Relaxed structures from a DFT study of Cl on O's site in amorphous In-Ga oxide (In:Ga = 2:1)

They can include metastable forms and reference structures, such as a clean host or a free molecule. Learned potentials proposed many of the starting structures, and made any amorphous part.

A periodic cell (ClGa24In48O107, charge +1), relaxed in r2SCAN:
180
Lattice="13.1928 0 0 0 13.1928 0 0 0 13.1928" pbc="T T T"
O 9.304 3.264 0.142
In 1.285 6.928 0.104
O 12.452 8.058 0.075
O 4.546 10.475 0.09
O 3.965 2.776 0.259
In 11.337 12.204 0.296
In 4.736 7.134 0.373
In 8.326 9.236 0.366
Ga 0.315 1.713 0.492
O 6.621 2.622 0.638
In 3.213 11.965 0.677
In 8.087 12.329 0.747
O 9.62 0.537 0.839
In 0.544 9.699 0.794
Ga 10.952 7.091 0.877
O 6.643 8.025 0.872
O 1.726 0.335 1.107
Ga 10.731 4.219 1.22
Ga 5.231 3.668 1.344
O 5.509 5.415 1.305
In 7.506 6.099 1.334
O 4.604 0.282 1.437
O 1.409 2.97 1.5
O 12.323 0.677 1.559
O 7.194 10.694 1.624
O 9.655 5.813 1.672
In 8.373 2.14 1.816
O 3.845 8.239 1.827
In 5.345 9.673 1.866
O 1.876 10.879 1.908
O 12.167 10.952 1.853
O 12.244 5.131 2.102
O 1.082 7.78 2.065
In 3.053 1.649 2.225
O 9.139 8.913 2.255
O 10.332 2.816 2.39
O 7.372 0.276 2.474
Ga 0.428 4.038 2.632
O 11.345 7.709 2.624
In 0.517 12.558 2.673
O 4.316 11.33 2.839
O 4.329 3.212 2.919
In 10.879 9.805 3.019
Ga 5.618 12.74 2.978
Ga 11.434 1.563 3.204
O 7.347 3.164 3.331
O 7.434 6.37 3.355
O 1.504 5.242 3.539
In 2.705 7.754 3.52
In 12.956 6.754 3.562
O 12.783 2.812 3.716
In 9.59 6.489 3.693
O 6.026 8.918 3.832
In 7.956 9.837 3.765
Ga 2.745 10.877 3.824
O 9.477 11.292 3.795
O 2.129 0.805 3.957
O 4.839 0.868 4.04
O 4.197 6.391 4.048
Ga 5.924 7.023 4.126
O 12.399 0.211 4.206
Ga 5.793 2.499 4.235
O 1.048 11.374 4.349
O 6.587 11.7 4.309
O 9.809 1.359 4.397
In 8.349 12.95 4.441
In 3.32 4.536 4.505
O 9.539 4.56 4.487
Ga 8.602 2.959 4.744
O 3.307 9.37 4.724
O 1.026 7.744 4.946
O 9.061 8.118 4.903
O 11.812 9.681 4.864
O 11.436 6.444 5.128
O 5.227 3.918 5.241
Ga 3.441 0.396 5.277
O 7.145 1.597 5.294
In 0.613 1.837 5.256
In 5.389 10.353 5.441
In 12.453 11.556 5.454
O 3.569 11.755 5.482
O 2.335 3.112 5.677
In 10.987 4.472 5.918
O 6.347 6.913 5.946
O 7.414 9.714 6.116
In 10.781 8.355 6.163
O 12.119 2.671 6.386
Ga 7.812 7.918 6.365
O 9.268 2.985 6.499
In 10.37 1.122 6.556
O 8.696 12.921 6.585
O 4.341 1.139 6.718
Ga 0.782 7.902 6.714
O 1.669 0.77 6.813
In 5.564 5.08 6.862
O 11.826 12.908 6.904
In 6.426 0.699 7.028
O 3.653 5.986 6.997
In 2.544 10.612 6.992
Cl 0.65 5.592 7.112
Ga 2.93 2.273 7.304
O 4.561 9.714 7.27
O 10.355 10.169 7.3
O 0.479 10.993 7.27
O 6.314 11.826 7.353
O 9.201 7.543 7.524
In 8.412 11.041 7.509
O 12.365 8.13 7.643
O 2.061 8.625 7.846
O 7.27 4.777 7.924
In 4.127 7.777 7.904
O 4.226 3.598 7.975
O 10.993 4.762 7.975
In 0.344 12.979 8.153
O 1.499 3.131 8.439
In 12.191 3.063 8.488
In 8.662 3.268 8.488
In 11.985 10.162 8.549
O 10.284 1.853 8.629
In 2.635 4.921 8.601
Ga 5.139 11.124 8.598
O 3.374 11.747 8.579
O 7.035 1.804 8.69
O 5.944 7.186 8.716
In 12.107 6.122 9.078
Ga 9.261 8.227 9.238
O 8.047 9.724 9.19
O 12.792 1.335 9.401
Ga 7.046 5.727 9.493
O 3.421 1.45 9.61
O 12.068 11.988 9.627
O 3.055 6.806 9.67
In 4.929 2.966 9.795
O 8.933 12.284 9.874
O 5.572 12.546 9.92
In 10.703 0.388 10.035
O 4.96 9.952 10.044
O 10.565 7.05 10.085
Ga 3.475 12.858 10.072
In 1.448 1.905 10.185
O 12.473 4.274 10.229
O 8.508 4.46 10.244
O 10.419 9.613 10.245
O 0.194 9.803 10.171
O 1.493 12.753 10.181
O 8.019 7.175 10.278
In 1.704 8.335 10.293
In 7.375 0.505 10.386
O 5.66 4.886 10.42
In 6.388 8.51 10.364
O 0.064 7.088 10.507
O 3.151 4.19 10.634
Ga 8.941 10.68 10.832
Ga 0.235 11.569 10.869
Ga 4.148 5.902 10.993
O 9.019 1.663 11.221
O 6.133 2.127 11.221
In 11.746 8.395 11.348
In 9.351 6.062 11.573
O 5.088 7.397 11.568
O 7.4 9.958 11.728
In 5.547 11.229 11.684
O 3.842 12.812 11.941
O 11.454 0.474 11.973
In 7.667 3.437 11.965
Ga 12.417 4.364 12.037
O 1.165 2.274 12.127
O 1.8 8.719 12.382
O 6.802 12.863 12.393
O 7.687 5.43 12.616
O 13.083 11.271 12.61
Ga 10.279 1.767 12.685
In 2.409 3.898 12.68
O 11.075 5.487 12.744
O 3.193 5.916 12.741
In 5.239 1.128 12.831
O 9.81 7.89 12.762
O 9.551 11.099 12.777
O 0.689 5.045 12.859
O 11.904 2.926 13.166

A periodic cell (ClGa24In48O107, charge +1), relaxed in HSE06:
180
Lattice="13.1928 0 0 0 13.1928 0 0 0 13.1928" pbc="T T T"
In 1.294 6.92 0.149
O 12.435 8.052 0.093
O 4.562 10.492 0.097
O 3.965 2.791 0.237
O 9.297 3.251 0.169
In 11.325 12.193 0.261
In 4.763 7.102 0.39
In 8.323 9.23 0.364
Ga 0.313 1.719 0.482
O 6.619 2.606 0.649
In 0.528 9.709 0.747
In 3.23 11.971 0.691
O 9.599 0.524 0.833
In 8.079 12.314 0.754
Ga 10.942 7.073 0.899
O 6.664 8.003 0.87
O 1.729 0.339 1.117
Ga 10.725 4.197 1.226
Ga 5.228 3.652 1.338
O 5.533 5.394 1.316
In 7.522 6.089 1.337
O 4.597 0.305 1.449
O 12.319 0.664 1.516
O 1.403 2.972 1.486
O 7.185 10.677 1.615
O 9.659 5.799 1.689
In 8.368 2.116 1.825
O 3.873 8.216 1.822
O 12.15 10.941 1.815
In 5.337 9.67 1.862
O 1.861 10.876 1.85
O 12.241 5.114 2.095
O 1.094 7.756 2.076
In 3.038 1.646 2.227
O 9.157 8.927 2.235
O 10.33 2.786 2.393
O 7.373 0.253 2.487
Ga 0.419 4.023 2.63
O 11.343 7.699 2.639
In 0.494 12.533 2.618
O 4.301 11.341 2.82
O 4.325 3.193 2.91
In 10.88 9.81 3.01
Ga 5.614 12.74 2.988
Ga 11.436 1.542 3.202
O 7.362 3.121 3.357
O 7.447 6.36 3.35
O 1.501 5.216 3.529
In 2.72 7.749 3.508
In 12.961 6.747 3.556
O 12.79 2.785 3.705
In 9.598 6.466 3.711
In 7.954 9.824 3.737
O 6.043 8.9 3.817
Ga 2.748 10.883 3.824
O 9.447 11.278 3.772
O 2.147 0.839 3.978
O 4.856 0.859 4.065
O 4.198 6.379 4.051
Ga 5.932 7.004 4.122
O 12.404 0.186 4.155
Ga 5.809 2.48 4.261
O 1.046 11.375 4.285
O 6.567 11.679 4.313
O 9.807 1.342 4.412
In 3.325 4.514 4.458
O 9.553 4.544 4.504
In 8.343 12.925 4.455
O 3.349 9.368 4.662
Ga 8.627 2.935 4.755
O 1.038 7.73 4.922
O 9.076 8.113 4.893
O 11.789 9.723 4.86
O 11.444 6.437 5.123
O 5.213 3.906 5.239
Ga 3.443 0.392 5.285
O 7.147 1.576 5.331
In 0.623 1.858 5.256
In 5.376 10.316 5.419
In 12.489 11.575 5.432
O 3.545 11.747 5.491
O 2.329 3.148 5.677
In 10.997 4.476 5.924
O 6.366 6.89 5.935
O 7.406 9.703 6.109
In 10.788 8.374 6.154
Ga 7.82 7.912 6.342
O 12.126 2.691 6.391
O 9.271 2.979 6.516
In 10.359 1.117 6.566
O 8.742 12.877 6.566
O 4.324 1.141 6.731
Ga 0.803 7.912 6.686
O 1.658 0.802 6.814
In 5.551 5.071 6.853
O 11.849 12.939 6.854
In 6.401 0.7 7.049
O 3.68 6.004 7.052
In 2.562 10.65 7.054
Cl 0.665 5.618 7.152
O 0.499 11.038 7.241
Ga 2.925 2.309 7.288
O 4.574 9.736 7.27
O 10.371 10.148 7.335
O 6.356 11.844 7.394
O 9.2 7.556 7.51
In 8.425 11.015 7.484
O 12.385 8.154 7.602
O 2.089 8.649 7.777
O 7.234 4.766 7.935
In 4.124 7.805 7.926
O 4.23 3.596 7.998
O 11.016 4.779 7.963
In 0.326 13.007 8.131
O 1.526 3.142 8.454
In 12.165 3.072 8.494
In 8.627 3.251 8.489
In 12.027 10.153 8.544
O 10.279 1.852 8.639
In 2.646 4.935 8.608
Ga 5.169 11.14 8.615
O 3.409 11.765 8.611
O 7.078 1.761 8.689
O 5.928 7.216 8.738
In 12.092 6.131 9.082
Ga 9.251 8.224 9.226
O 8.082 9.737 9.197
O 12.79 1.353 9.385
Ga 7.017 5.731 9.492
O 12.078 11.998 9.596
O 3.429 1.474 9.691
O 3.018 6.849 9.69
In 4.875 3.012 9.855
O 8.945 12.301 9.933
In 10.702 0.379 10.026
O 5.58 12.558 9.951
O 10.524 7.027 10.075
O 0.327 9.881 10.065
O 5.005 9.97 10.053
Ga 3.491 12.878 10.099
In 1.44 1.898 10.179
O 12.452 4.294 10.227
O 8.477 4.45 10.238
O 1.501 12.792 10.169
O 8.004 7.17 10.273
In 1.671 8.339 10.336
O 10.447 9.605 10.265
In 7.373 0.51 10.403
O 5.622 4.924 10.423
In 6.388 8.506 10.39
O 13.182 7.162 10.49
O 3.131 4.238 10.641
Ga 8.954 10.673 10.832
Ga 0.258 11.586 10.832
Ga 4.12 5.944 11.004
O 8.989 1.687 11.242
O 6.121 2.143 11.222
In 11.646 8.337 11.401
In 9.325 6.039 11.563
O 5.072 7.42 11.592
O 7.413 9.951 11.73
In 5.56 11.234 11.695
O 11.419 0.475 11.958
In 7.677 3.414 11.974
Ga 12.403 4.372 12.038
O 3.849 12.808 11.964
O 1.155 2.288 12.116
O 1.768 8.699 12.404
O 6.797 12.868 12.412
O 7.696 5.4 12.629
O 13.049 11.258 12.556
Ga 10.26 1.759 12.692
In 2.398 3.904 12.675
O 11.054 5.486 12.735
In 5.236 1.131 12.834
O 0.691 5.067 12.818
O 3.193 5.918 12.767
O 9.8 7.865 12.767
O 9.546 11.09 12.791
O 11.893 2.932 13.158

A periodic cell (ClGa24In48O107, charge -1), relaxed in r2SCAN:
180
Lattice="13.1928 0 0 0 13.1928 0 0 0 13.1928" pbc="T T T"
O 12.44 7.975 0.063
O 4.535 10.486 0.101
O 3.985 2.769 0.21
O 9.327 3.214 0.181
In 1.233 6.852 0.231
In 11.408 12.139 0.276
In 4.706 7.113 0.442
In 8.324 9.183 0.38
Ga 0.332 1.701 0.454
O 6.65 2.576 0.607
In 3.195 11.975 0.693
In 8.105 12.291 0.746
O 9.633 0.503 0.847
In 0.554 9.67 0.806
Ga 10.96 7.023 0.879
O 6.628 7.99 0.887
O 1.754 0.355 1.016
Ga 10.766 4.154 1.234
Ga 5.27 3.624 1.303
O 5.51 5.378 1.318
In 7.505 6.053 1.336
O 4.624 0.286 1.439
O 12.357 0.6 1.418
O 1.358 2.98 1.482
O 7.216 10.64 1.612
O 9.649 5.755 1.67
O 12.084 10.715 1.675
In 8.409 2.097 1.82
O 3.817 8.258 1.86
In 5.324 9.682 1.873
O 1.841 10.928 1.945
O 12.297 4.975 2.029
O 1.025 7.782 2.108
In 3.03 1.677 2.157
O 9.13 8.782 2.276
O 10.411 2.74 2.434
O 7.371 0.25 2.462
O 11.371 7.596 2.63
In 0.61 12.716 2.764
O 4.388 3.154 2.876
Ga 0.344 3.871 2.888
O 4.324 11.329 2.854
In 10.887 9.736 2.997
Ga 5.585 12.77 3.006
Ga 11.415 1.338 3.152
O 1.694 5.171 3.247
O 7.376 3.145 3.289
O 7.385 6.414 3.338
In 2.629 7.759 3.54
O 13.053 2.179 3.649
In 12.885 6.516 3.691
In 9.52 6.622 3.662
In 7.921 9.802 3.737
O 9.427 11.219 3.72
O 2.284 0.594 3.767
Ga 2.729 10.927 3.83
O 11.941 12.853 3.788
O 5.98 8.955 3.859
O 4.918 0.865 4.149
O 4.18 6.453 4.069
Ga 5.896 7.064 4.138
Ga 5.835 2.499 4.239
In 3.372 4.539 4.337
O 6.59 11.698 4.303
O 9.775 1.32 4.394
O 1.057 11.418 4.422
In 8.363 12.897 4.381
O 9.411 4.68 4.492
Ga 8.651 2.996 4.716
O 12.774 4.525 4.747
O 3.219 9.394 4.741
O 8.912 8.212 4.93
O 11.782 9.685 4.853
O 0.987 7.61 4.969
O 5.249 3.964 5.177
O 11.206 6.714 5.173
Ga 3.338 0.424 5.299
O 7.207 1.719 5.357
In 12.399 11.566 5.395
In 5.37 10.406 5.462
O 3.59 11.776 5.51
In 0.369 2.6 5.688
O 2.412 3.207 5.653
In 10.98 4.714 5.816
O 6.305 6.926 5.957
In 10.674 8.493 6.183
O 7.316 9.739 6.234
O 9.467 3.005 6.434
Ga 7.73 7.955 6.424
O 8.64 12.864 6.538
In 10.228 1.026 6.554
O 1.731 0.874 6.711
O 4.354 1.158 6.717
Ga 0.729 7.95 6.71
O 11.936 13.127 6.71
In 5.56 5.079 6.835
In 6.41 0.738 7.007
In 2.514 10.62 6.956
O 3.678 6.018 7.056
Ga 3.005 2.33 7.268
Cl 0.659 5.687 7.305
O 4.543 9.74 7.285
O 10.35 10.317 7.306
O 0.45 11.053 7.252
O 6.29 11.876 7.382
O 9.15 7.618 7.557
O 12.317 8.216 7.617
In 8.356 11.044 7.573
O 2.044 8.657 7.804
O 7.296 4.818 7.891
O 10.91 4.758 7.908
In 4.114 7.818 7.934
O 4.313 3.618 7.99
In 0.399 13.053 8.039
In 12.192 3.021 8.262
O 1.627 3.153 8.417
In 8.735 3.338 8.413
In 12.013 10.167 8.548
O 7.166 1.798 8.642
O 10.284 1.82 8.578
In 2.697 4.958 8.63
Ga 5.109 11.141 8.602
O 3.353 11.77 8.577
O 5.958 7.235 8.724
In 12.037 6.049 9.104
O 12.81 1.357 9.332
Ga 9.233 8.227 9.288
O 8.037 9.733 9.255
Ga 7.037 5.738 9.48
O 12.102 12.015 9.556
O 3.454 1.476 9.683
O 3.062 6.857 9.715
In 4.895 3.016 9.865
O 8.944 12.273 9.858
O 5.581 12.551 9.928
In 10.735 0.388 10
In 1.446 1.932 10.147
O 12.373 4.178 10.142
O 10.519 7.025 10.092
O 4.947 9.963 10.055
Ga 3.472 12.875 10.079
O 8.505 4.454 10.222
O 0.245 9.833 10.153
O 1.506 12.81 10.152
In 7.394 0.51 10.344
O 7.991 7.17 10.321
O 10.427 9.604 10.253
O 5.645 4.935 10.419
O -0.001 7.109 10.446
In 1.672 8.315 10.369
In 6.359 8.508 10.411
O 3.157 4.229 10.665
Ga 0.266 11.605 10.822
Ga 8.941 10.681 10.864
Ga 4.125 5.924 11.051
O 9.037 1.659 11.226
O 6.158 2.115 11.194
In 11.717 8.358 11.363
In 9.329 6.03 11.588
O 5.062 7.411 11.632
In 5.545 11.236 11.692
O 7.383 9.944 11.761
O 11.432 0.4 11.932
O 3.858 12.795 11.944
In 7.724 3.381 11.953
Ga 12.38 4.306 11.964
O 1.158 2.291 12.085
O 1.781 8.637 12.449
O 6.834 12.851 12.382
O 0.681 5.076 12.625
O 7.673 5.366 12.619
O 13.176 11.28 12.566
Ga 10.308 1.713 12.686
In 2.367 3.894 12.742
O 11.058 5.436 12.708
In 5.261 1.102 12.815
O 3.181 5.896 12.811
O 9.798 7.849 12.77
O 9.551 11.068 12.759
O 11.891 2.872 13.096

A periodic cell (ClGa24In48O107, charge -1), relaxed in HSE06:
180
Lattice="13.1928 0 0 0 13.1928 0 0 0 13.1928" pbc="T T T"
O 12.412 7.942 0.102
O 4.55 10.494 0.102
O 3.981 2.783 0.19
O 9.315 3.198 0.209
In 11.414 12.121 0.239
In 1.222 6.834 0.276
Ga 0.336 1.701 0.44
In 4.731 7.078 0.442
In 8.313 9.177 0.377
O 6.645 2.562 0.624
In 3.222 11.98 0.703
O 9.613 0.492 0.848
In 0.535 9.667 0.789
In 8.107 12.274 0.763
Ga 10.945 6.983 0.918
O 6.646 7.961 0.877
O 1.768 0.36 0.995
Ga 10.757 4.123 1.243
Ga 5.261 3.611 1.299
O 5.529 5.359 1.324
In 7.518 6.042 1.337
O 4.624 0.303 1.446
O 12.373 0.582 1.386
O 1.356 2.973 1.469
O 7.197 10.623 1.6
O 12.069 10.698 1.643
O 9.648 5.732 1.692
In 8.401 2.072 1.833
O 3.843 8.224 1.841
In 5.307 9.673 1.867
O 1.836 10.928 1.882
O 12.289 4.968 2.012
In 3.023 1.671 2.15
O 1.028 7.766 2.12
O 9.143 8.799 2.251
O 10.405 2.71 2.438
O 7.369 0.227 2.481
O 11.35 7.581 2.661
In 0.621 12.702 2.716
O 4.312 11.336 2.832
O 4.384 3.135 2.868
Ga 0.345 3.877 2.868
In 10.88 9.746 2.986
Ga 5.577 12.767 3.018
Ga 11.428 1.339 3.168
O 1.703 5.143 3.233
O 7.393 3.102 3.322
O 7.399 6.397 3.333
In 2.648 7.739 3.515
O 2.283 0.58 3.748
O 13.039 2.22 3.666
In 12.873 6.519 3.701
In 9.516 6.607 3.69
In 7.918 9.8 3.701
O 9.396 11.227 3.671
O 6.005 8.928 3.832
Ga 2.729 10.918 3.824
O 11.971 12.862 3.759
O 4.188 6.429 4.062
Ga 5.905 7.042 4.13
O 4.911 0.857 4.162
Ga 5.845 2.475 4.263
In 3.38 4.517 4.306
O 1.04 11.382 4.337
O 6.563 11.674 4.313
O 9.772 1.309 4.416
In 8.35 12.879 4.396
O 9.429 4.664 4.517
O 3.299 9.376 4.646
Ga 8.672 2.974 4.734
O 12.762 4.572 4.749
O 11.733 9.741 4.849
O 0.999 7.601 4.929
O 8.912 8.232 4.915
O 5.239 3.945 5.179
O 11.187 6.734 5.193
Ga 3.314 0.41 5.302
O 7.203 1.687 5.389
In 5.334 10.346 5.422
In 12.434 11.594 5.366
O 3.55 11.756 5.517
In 0.357 2.669 5.697
O 2.402 3.238 5.653
In 10.985 4.743 5.837
O 6.323 6.903 5.943
In 10.675 8.52 6.184
O 7.287 9.734 6.242
Ga 7.729 7.961 6.4
O 9.455 2.997 6.466
O 8.691 12.811 6.514
In 10.21 1.02 6.57
O 1.738 0.887 6.697
O 4.339 1.154 6.715
Ga 0.752 7.969 6.66
O 11.929 13.147 6.671
In 5.549 5.069 6.826
In 6.381 0.74 7.03
O 3.702 6.028 7.098
In 2.533 10.68 7.054
Ga 3.005 2.351 7.248
O 0.47 11.12 7.204
O 4.561 9.773 7.295
Cl 0.664 5.723 7.35
O 10.362 10.281 7.374
O 9.139 7.629 7.54
O 6.353 11.905 7.451
O 12.356 8.265 7.56
In 8.368 11.018 7.557
O 2.096 8.683 7.667
O 7.261 4.803 7.907
O 10.937 4.778 7.91
In 4.103 7.846 7.939
O 4.32 3.612 8.005
In 0.371 13.099 7.999
In 12.169 3.03 8.273
O 1.654 3.153 8.423
In 8.695 3.312 8.426
In 12.088 10.16 8.544
O 7.201 1.755 8.643
O 10.286 1.814 8.596
In 2.706 4.963 8.627
Ga 5.15 11.16 8.624
O 3.405 11.806 8.614
O 5.93 7.26 8.742
In 12.032 6.052 9.133
O 12.814 1.37 9.319
Ga 9.222 8.22 9.273
O 8.073 9.741 9.268
Ga 7.001 5.745 9.476
O 12.132 12.015 9.536
O 3.01 6.906 9.724
O 3.472 1.508 9.761
In 4.862 3.058 9.91
O 0.54 9.973 9.938
O 8.966 12.285 9.915
In 10.749 0.365 9.994
O 5.596 12.57 9.97
In 1.449 1.927 10.141
O 10.466 6.986 10.083
O 4.996 9.989 10.069
Ga 3.502 12.906 10.113
O 12.376 4.2 10.151
O 8.468 4.434 10.222
O 1.537 12.872 10.168
O 7.97 7.162 10.314
O 10.462 9.586 10.284
In 7.402 0.51 10.363
O 5.603 4.973 10.421
O 13.094 7.245 10.429
In 1.643 8.33 10.445
In 6.356 8.506 10.428
O 3.13 4.278 10.659
Ga 0.33 11.616 10.777
Ga 8.964 10.672 10.87
Ga 4.085 5.968 11.047
O 9.014 1.673 11.248
O 6.151 2.13 11.197
In 11.563 8.274 11.457
In 9.293 5.989 11.574
O 5.037 7.434 11.641
In 5.569 11.242 11.709
O 7.399 9.935 11.762
O 11.405 0.399 11.926
In 7.726 3.355 11.97
Ga 12.372 4.301 11.977
O 3.88 12.795 11.971
O 1.126 2.329 12.066
O 6.84 12.854 12.409
O 1.743 8.616 12.497
O 13.112 11.202 12.481
O 0.678 5.096 12.605
O 7.671 5.332 12.633
Ga 10.288 1.699 12.696
In 2.358 3.902 12.731
O 11.033 5.428 12.69
In 5.266 1.104 12.819
O 3.173 5.898 12.825
O 9.773 7.804 12.786
O 9.551 11.055 12.776
O 11.873 2.87 13.098
